NaIn2SbTe2 (I-4m2)

NaIn2SbTe2 was modelled from AgIn2SbTe2 (I-4m2; itself a constructed crystal) by replacing Ag by Na.

Method
Our DFT code relaxed the cell in r2SCAN, with our DFT code's soft PAW datasets, plane waves to 500 eV, Gaussian smearing of 0.02 eV. A copy was also relaxed with the hybrid HSE06 (our DFT code) and PBEsol (VASP).

Computing times, on virtual CPUs of a shared AMD EPYC server
Method | k-points | One run
r2SCAN (our DFT code) | 5×5×5 | 56 s on 1 CPU
r2SCAN (VASP) | 5×5×5 | not given
PBEsol (VASP) | 5×5×5 | not given
LAK (VASP) | 5×5×5 | not given
TM (VASP) | 5×5×5 | not given
HSE06 (our DFT code) | 4×4×4 | 84 s on 2 CPUs
CAM-B3LYP (our DFT code) | 4×4×4 | 1.9 min on 2 CPUs
One run is the wall time to compute the 6-atom cell from scratch, at fixed geometry with those k-points, plus any analysis of its bands, orbitals and charges, which differs between methods. Semilocal runs correct the energies, forces and stresses of HSE06 (our DFT code) and CAM-B3LYP (our DFT code) for a coarse k-mesh, and a single run's time leaves them out.

Spin-orbit coupling is left out of the properties listed below, though the crystal holds Sb and Te. The HSE06 k-mesh is coarse, which can put its gap about 0.1 eV off.

Structure
The crystal is tetragonal (I-4m2). Its primitive cell in extended XYZ format, in Å:
6
Lattice="0 -4.5985 0 -4.5985 0 0 2.2993 -2.2993 -10.6447" pbc="T T T"
Na 0 0 0
In -2.299 -2.299 -3.686
In 0 -4.599 -6.959
Sb 0 -2.299 -5.322
Te -2.299 -4.599 -8.618
Te -2.299 -4.599 -2.027

Na has 4 Te at 3.06 Å; In has 2 Sb at 2.82 and 2 Te at 2.84 Å.

Properties
Band gap (eV): r2SCAN gives 0.65, HSE06 gives 0.99, PBEsol gives 0.25
Formation energy (eV/atom): r2SCAN gives −0.560, HSE06 gives −0.542, PBEsol gives −0.348
Volume per atom (Å³): r2SCAN gives 37.52, HSE06 gives 37.48, PBEsol gives 36.96
Bulk modulus (GPa): PBEsol gives 28
Harmonic-mean electron mass (m_e): r2SCAN gives 0.104, HSE06 gives 0.115
Harmonic-mean hole mass (m_e): r2SCAN gives 0.30, HSE06 gives 0.32

In r2SCAN the gap is direct; the valence edge is mainly Te p and Sb p. CAM-B3LYP typically makes a semiconductor's gap 2.5 eV too wide. The hybrid CAM-B3LYP in our DFT code disagrees on the band gap, giving 3.24 eV.

Stability
At 0 K, r2SCAN finds no imaginary vibration at the zone centre.